Relaxed structures: P63/mmc Mg(0001) on P63/mmc Zr3Al3C5(0001)

13 cells of Mg(0001) on 12 of Zr3Al3C5(0001), with [7-5-20] along [1-100]; the film is strained by +2.3% and +2.3% in the plane and −1.0% along its normal. The learned potential PET-MAD placed the film on the substrate, for up to three pairs of terminations. DFT then relaxed up to 6 Å on each side of the interface, with the rest of the substrate held and the rest of the film rigid, and the same atoms of each slab alone.

The interface (Al36C60Mg65Zr36), relaxed in r2SCAN+rVV10:
197
Lattice="0 11.5849 0 -10.0328 -5.7924 0 0 0 38.4" pbc="T T F"
Al -8.364 -2.898 6.764
Al -5.02 -2.898 6.764
Al -6.692 -0.002 6.764
Al -3.348 -0.002 6.764
Al -0.003 -0.002 6.764
Al -8.364 2.894 6.764
Al -5.02 2.894 6.764
Al -1.675 2.894 6.764
Al -6.692 5.79 6.764
Al -3.348 5.79 6.764
Al -0.003 5.79 6.764
Al -1.675 8.687 6.764
C -8.364 -4.83 6.965
C -6.692 -1.933 6.965
C -3.348 -1.933 6.965
C -8.364 0.963 6.965
C -5.02 0.963 6.965
C -1.675 0.963 6.965
C -6.692 3.859 6.965
C -3.348 3.859 6.965
C -0.003 3.859 6.965
C -5.02 6.755 6.965
C -1.675 6.755 6.965
C -0.003 9.652 6.965
Al -8.359 -4.826 8.931
Al -10.031 -1.93 8.931
Al -6.687 -1.93 8.931
Al -3.343 -1.93 8.931
Al -8.359 0.966 8.931
Al -5.015 0.966 8.931
Al -1.671 0.967 8.931
Al -10.031 3.863 8.931
Al -6.687 3.863 8.931
Al -3.343 3.863 8.931
Al -5.015 6.759 8.931
Al -1.671 6.759 8.931
C -10.032 -5.791 9.812
C -8.36 -2.895 9.812
C -5.015 -2.895 9.812
C -10.032 0.001 9.812
C -6.687 0.001 9.812
C -3.343 0.001 9.812
C -8.36 2.897 9.812
C -5.015 2.897 9.812
C -1.671 2.897 9.812
C -6.687 5.794 9.812
C -3.343 5.794 9.812
C -1.671 8.69 9.812
Zr -6.689 -3.862 11.236
Zr -8.361 -0.965 11.236
Zr -5.016 -0.965 11.236
Zr -1.672 -0.965 11.236
Zr -6.689 1.931 11.236
Zr -3.344 1.931 11.236
Zr 0 1.931 11.236
Zr -8.361 4.827 11.236
Zr -5.016 4.827 11.236
Zr -1.672 4.827 11.236
Zr -3.344 7.723 11.236
Zr 0 7.723 11.236
C -8.361 -4.827 12.49
C -6.689 -1.931 12.49
C -3.344 -1.931 12.49
C -8.361 0.965 12.49
C -5.016 0.965 12.49
C -1.672 0.965 12.49
C -6.689 3.862 12.49
C -3.344 3.862 12.49
C 0 3.862 12.49
C -5.016 6.758 12.49
C -1.672 6.758 12.49
C 0 9.654 12.49
Zr -10.03 -5.791 13.886
Zr -8.358 -2.897 13.89
Zr -5.017 -2.896 13.887
Zr -10.031 -0.003 13.885
Zr -6.686 -0.003 13.89
Zr -3.342 0.001 13.889
Zr -8.358 2.893 13.885
Zr -5.016 2.894 13.891
Zr -1.671 2.895 13.89
Zr -6.688 5.791 13.889
Zr -3.346 5.791 13.886
Zr -1.671 8.689 13.881
C -8.361 -0.966 15.258
C -5.013 -0.963 15.261
C -1.67 -0.963 15.256
C -6.687 1.927 15.265
C -3.345 1.933 15.269
C -0.002 1.933 15.259
C -8.359 4.823 15.256
C -5.017 4.824 15.264
C -1.677 4.827 15.261
C -6.688 7.722 15.257
C -3.344 7.723 15.255
C 0 7.72 15.254
Zr -1.671 6.767 16.54
Zr -3.336 9.649 16.545
Zr -0.002 9.652 16.542
Zr -8.363 -4.827 16.559
Zr -10.03 -1.924 16.556
Zr -6.686 -1.935 16.562
Zr -8.368 0.96 16.552
Zr -5.015 0.957 16.557
Zr -1.662 0.964 16.556
Zr -6.704 3.858 16.554
Zr -3.347 3.872 16.554
Zr -5.021 6.764 16.556
C -8.361 -2.893 18.036
C -10.027 0.011 18.039
C -0.01 0.008 18.034
C -8.36 2.889 18.047
C -6.711 5.783 18.05
C -5.007 8.676 18.035
C -1.671 8.684 18.023
C -6.667 -0.015 18.064
C -3.328 0.004 18.075
C -5.021 2.888 18.102
C -1.675 2.924 18.084
C -3.362 5.787 18.061
Al -8.345 -0.961 18.843
Al -4.971 -1 18.838
Al -6.694 1.906 18.831
Al -3.334 1.944 18.826
Al -0.003 1.961 18.84
Al -8.407 4.821 18.84
Al -5.06 4.821 18.829
Al -1.672 4.878 18.831
Al -6.698 7.712 18.845
Al -3.333 7.71 18.835
Al -0.003 7.738 18.837
Al -1.664 10.605 18.832
Mg -2.887 0.291 21.237
Mg -5.039 2.751 21.158
Mg -1.856 3.263 21.209
Mg -6.112 -0.351 21.334
Mg -8.208 1.959 21.33
Mg -4.061 5.868 21.298
Mg -7.173 5.059 21.374
Mg -1.118 6.661 21.355
Mg -3.575 8.937 21.414
Mg -0.46 9.776 21.378
Mg -9.611 -4.646 21.501
Mg -8.992 -1.439 21.543
Mg -6.582 -3.492 21.611
Mg -4.062 -0.901 23.937
Mg -6.332 1.375 23.919
Mg -3.261 2.191 23.88
Mg -8.649 3.604 23.936
Mg -5.522 4.437 23.92
Mg -2.423 5.282 23.912
Mg -1.702 8.45 23.95
Mg -7.106 -1.761 24.026
Mg -0.983 -0.032 23.951
Mg -9.384 0.472 23.957
Mg -0.175 3.064 23.995
Mg -7.871 6.664 24.016
Mg -4.753 7.526 23.982
Mg -9.674 -4.467 26.52
Mg -6.587 -3.576 26.52
Mg -8.902 -1.348 26.52
Mg -5.815 -0.457 26.52
Mg -2.728 0.434 26.52
Mg -8.13 1.771 26.52
Mg -5.043 2.662 26.52
Mg -1.956 3.554 26.52
Mg -7.358 4.89 26.52
Mg -4.271 5.781 26.52
Mg -1.184 6.673 26.52
Mg -3.499 8.9 26.52
Mg -0.412 9.791 26.52
Mg -7.097 -1.797 29.108
Mg -4.01 -0.906 29.108
Mg -0.923 -0.015 29.108
Mg -9.412 0.431 29.108
Mg -6.325 1.322 29.108
Mg -3.238 2.213 29.108
Mg -0.151 3.104 29.108
Mg -8.64 3.55 29.108
Mg -5.553 4.441 29.108
Mg -2.466 5.332 29.108
Mg -7.869 6.669 29.108
Mg -4.782 7.56 29.108
Mg -1.695 8.451 29.108
Mg -9.673 -4.469 31.696
Mg -6.586 -3.577 31.696
Mg -8.901 -1.35 31.696
Mg -5.814 -0.458 31.696
Mg -2.727 0.433 31.696
Mg -8.13 1.77 31.696
Mg -5.043 2.661 31.696
Mg -1.955 3.552 31.696
Mg -7.358 4.888 31.696
Mg -4.271 5.78 31.696
Mg -1.184 6.671 31.696
Mg -3.499 8.899 31.696
Mg -0.412 9.79 31.696

The strained slab of P63/mmc Mg(0001) alone (Mg65), relaxed in r2SCAN+rVV10:
65
Lattice="0 11.5849 0 -10.0328 -5.7924 0 0 0 24" pbc="T T F"
Mg -9.673 -4.479 6.836
Mg -6.585 -3.587 6.837
Mg -8.901 -1.359 6.841
Mg -5.816 -0.468 6.837
Mg -2.726 0.425 6.843
Mg -8.13 1.762 6.837
Mg -5.043 2.651 6.838
Mg -1.957 3.543 6.836
Mg -7.355 4.881 6.837
Mg -4.269 5.77 6.838
Mg -1.184 6.662 6.836
Mg -3.498 8.893 6.839
Mg -0.413 9.78 6.835
Mg -7.099 -1.804 9.423
Mg -4.013 -0.909 9.425
Mg -0.928 -0.021 9.421
Mg -9.412 0.425 9.423
Mg -6.328 1.316 9.423
Mg -3.24 2.211 9.423
Mg -0.158 3.096 9.424
Mg -8.643 3.547 9.423
Mg -5.557 4.435 9.425
Mg -2.466 5.327 9.423
Mg -7.873 6.665 9.422
Mg -4.785 7.554 9.425
Mg -1.699 8.447 9.425
Mg -9.674 -4.477 11.989
Mg -6.587 -3.586 11.989
Mg -8.902 -1.358 11.989
Mg -5.815 -0.467 11.989
Mg -2.728 0.424 11.989
Mg -8.131 1.761 11.989
Mg -5.044 2.652 11.989
Mg -1.956 3.543 11.989
Mg -7.359 4.88 11.989
Mg -4.272 5.771 11.989
Mg -1.185 6.662 11.989
Mg -3.5 8.89 11.989
Mg -0.413 9.781 11.989
Mg -7.097 -1.807 14.576
Mg -4.01 -0.916 14.576
Mg -0.923 -0.025 14.576
Mg -9.413 0.421 14.576
Mg -6.326 1.312 14.576
Mg -3.239 2.203 14.576
Mg -0.152 3.094 14.576
Mg -8.641 3.54 14.576
Mg -5.554 4.431 14.576
Mg -2.467 5.322 14.576
Mg -7.869 6.659 14.576
Mg -4.782 7.55 14.576
Mg -1.695 8.441 14.576
Mg -9.674 -4.479 17.165
Mg -6.587 -3.588 17.165
Mg -8.902 -1.36 17.165
Mg -5.815 -0.469 17.165
Mg -2.728 0.423 17.165
Mg -8.13 1.759 17.165
Mg -5.043 2.65 17.165
Mg -1.956 3.542 17.165
Mg -7.358 4.878 17.165
Mg -4.271 5.77 17.165
Mg -1.184 6.661 17.165
Mg -3.499 8.889 17.165
Mg -0.412 9.78 17.165

The interface (Al36C60Mg65Zr36), relaxed in r2SCAN+rVV10:
197
Lattice="0 11.5849 0 -10.0328 -5.7924 0 0 0 38.4" pbc="T T F"
Al -6.688 -3.86 7.135
Al -8.36 -0.964 7.135
Al -5.016 -0.964 7.135
Al -1.671 -0.964 7.135
Al -6.688 1.932 7.135
Al -3.344 1.932 7.135
Al 0.001 1.932 7.135
Al -8.36 4.828 7.135
Al -5.016 4.828 7.135
Al -1.671 4.829 7.135
Al -3.344 7.725 7.135
Al 0.001 7.725 7.135
C -8.359 -2.897 7.571
C -10.031 -0.001 7.571
C -6.687 -0.001 7.571
C -3.343 -0.001 7.571
C -8.359 2.896 7.571
C -5.015 2.896 7.571
C -1.671 2.896 7.571
C -10.031 5.792 7.571
C -6.687 5.792 7.571
C -3.343 5.792 7.571
C -5.015 8.688 7.571
C -1.671 8.688 7.571
Zr -8.362 -4.827 9.354
Zr -6.69 -1.931 9.354
Zr -3.346 -1.931 9.354
Zr -8.362 0.966 9.354
Zr -5.018 0.966 9.354
Zr -1.674 0.966 9.354
Zr -6.69 3.862 9.354
Zr -3.346 3.862 9.354
Zr -0.002 3.862 9.354
Zr -5.018 6.758 9.354
Zr -1.674 6.758 9.354
Zr -0.002 9.654 9.354
C -6.69 -3.863 10.563
C -8.362 -0.967 10.563
C -5.018 -0.967 10.563
C -1.673 -0.967 10.563
C -6.69 1.929 10.563
C -3.345 1.929 10.563
C -0.001 1.929 10.563
C -8.362 4.826 10.563
C -5.018 4.826 10.563
C -1.673 4.826 10.563
C -3.345 7.722 10.563
C -0.001 7.722 10.563
Zr -8.361 -2.896 11.961
Zr -5.016 -2.896 11.961
Zr -6.689 0 11.961
Zr -3.344 0 11.961
Zr 0 0 11.961
Zr -8.361 2.896 11.961
Zr -5.016 2.896 11.961
Zr -1.672 2.896 11.961
Zr -6.689 5.792 11.961
Zr -3.344 5.792 11.961
Zr 0 5.793 11.961
Zr -1.672 8.689 11.961
C -8.361 -4.827 13.346
C -6.689 -1.931 13.346
C -3.344 -1.931 13.346
C -8.361 0.965 13.346
C -5.016 0.965 13.346
C -1.672 0.965 13.346
C -6.689 3.862 13.346
C -3.344 3.862 13.346
C 0 3.862 13.346
C -5.016 6.758 13.346
C -1.672 6.758 13.346
C 0 9.654 13.346
Zr -6.685 -3.851 14.571
Zr -8.361 -0.967 14.566
Zr -5.017 -0.966 14.572
Zr -1.684 -0.966 14.571
Zr -6.683 1.922 14.571
Zr -3.346 1.931 14.566
Zr -0.004 1.938 14.57
Zr -8.362 4.828 14.57
Zr -5.01 4.827 14.57
Zr -1.673 4.828 14.57
Zr -3.345 7.725 14.566
Zr -0.006 7.718 14.57
C -1.675 2.906 16.145
C -3.337 5.79 16.145
C -0.009 5.787 16.149
C -8.355 -2.897 16.188
C -5.018 -2.892 16.153
C -6.685 -0.002 16.157
C -3.349 -0.003 16.155
C -5.023 2.891 16.194
C -1.675 8.696 16.187
C -0.002 0.014 16.257
C -8.374 2.89 16.258
C -6.679 5.787 16.26
Al -8.35 -4.806 16.839
Al -6.68 -1.922 16.841
Al -3.358 -1.93 16.84
Al -8.367 0.917 16.819
Al -5.012 0.951 16.84
Al -1.714 0.995 16.819
Al -6.682 3.84 16.838
Al -3.342 3.863 16.825
Al -0.002 3.862 16.824
Al -4.971 6.778 16.82
Al -1.675 6.758 16.824
Al -0.027 9.657 16.839
Al -0.043 0.046 18.619
Al -8.382 2.838 18.616
Al -6.631 5.806 18.614
Al -5.014 2.892 18.749
Al -1.671 2.914 18.748
Al -3.332 5.781 18.747
Al -0.018 5.786 18.737
Al -8.361 -2.889 18.76
Al -6.692 0.017 18.774
Al -3.329 -0.009 18.775
C -8.38 0.942 18.843
C -1.685 0.992 18.843
C -3.347 3.859 18.837
C 0 3.863 18.836
C -4.99 6.752 18.843
C -1.675 6.759 18.836
Al -5.031 8.677 18.779
Al -1.679 8.687 18.761
C -6.688 -1.919 18.864
C -3.356 -1.937 18.862
C -5.007 0.957 18.866
C -10.015 3.898 18.961
C -6.732 3.86 18.96
C -8.342 6.724 18.961
Mg -8.355 4.826 20.413
Mg -10.001 -1.782 21.044
Mg -8.612 1.101 21.028
Mg -1.44 1.108 21.028
Mg -3.246 3.763 21.045
Mg -5.019 6.475 21.032
Mg -1.817 6.715 21.045
Mg -3.58 -2.016 21.081
Mg -6.632 -1.699 21.082
Mg -4.828 0.786 21.084
Mg -8.025 -4.184 21.227
Mg -6.32 3.212 21.22
Mg -0.731 9.65 21.225
Mg -9.3 -5.286 23.505
Mg -2.16 -0.214 23.514
Mg -7.099 1.107 23.515
Mg -1.27 2.962 23.513
Mg -9.156 3.248 23.488
Mg -6.587 4.894 23.489
Mg -3.47 5.417 23.519
Mg -0.256 6.082 23.52
Mg -5.797 7.749 23.523
Mg -8.237 -1.993 23.555
Mg -5.016 -0.987 23.596
Mg -4.279 2.319 23.553
Mg -2.52 8.328 23.557
Mg -7.586 -3.644 26.065
Mg -9.902 -1.416 26.065
Mg -6.815 -0.525 26.065
Mg -3.728 0.366 26.065
Mg -0.64 1.258 26.065
Mg -9.13 1.703 26.065
Mg -6.043 2.594 26.065
Mg -2.956 3.486 26.065
Mg -8.358 4.822 26.065
Mg -5.271 5.713 26.065
Mg -2.184 6.604 26.065
Mg -4.499 8.832 26.065
Mg -1.412 9.723 26.065
Mg -8.868 -4.984 28.653
Mg -8.097 -1.865 28.653
Mg -5.01 -0.974 28.653
Mg -1.923 -0.083 28.653
Mg -7.325 1.254 28.653
Mg -4.238 2.145 28.653
Mg -1.151 3.036 28.653
Mg -9.64 3.482 28.653
Mg -6.553 4.373 28.653
Mg -3.466 5.264 28.653
Mg -0.379 6.155 28.653
Mg -5.782 7.492 28.653
Mg -2.694 8.383 28.653
Mg -7.586 -3.645 31.242
Mg -9.901 -1.418 31.242
Mg -6.814 -0.526 31.242
Mg -3.727 0.365 31.242
Mg -0.64 1.256 31.242
Mg -9.129 1.701 31.242
Mg -6.042 2.593 31.242
Mg -2.955 3.484 31.242
Mg -8.358 4.821 31.242
Mg -5.271 5.712 31.242
Mg -2.183 6.603 31.242
Mg -4.499 8.831 31.242
Mg -1.412 9.722 31.242
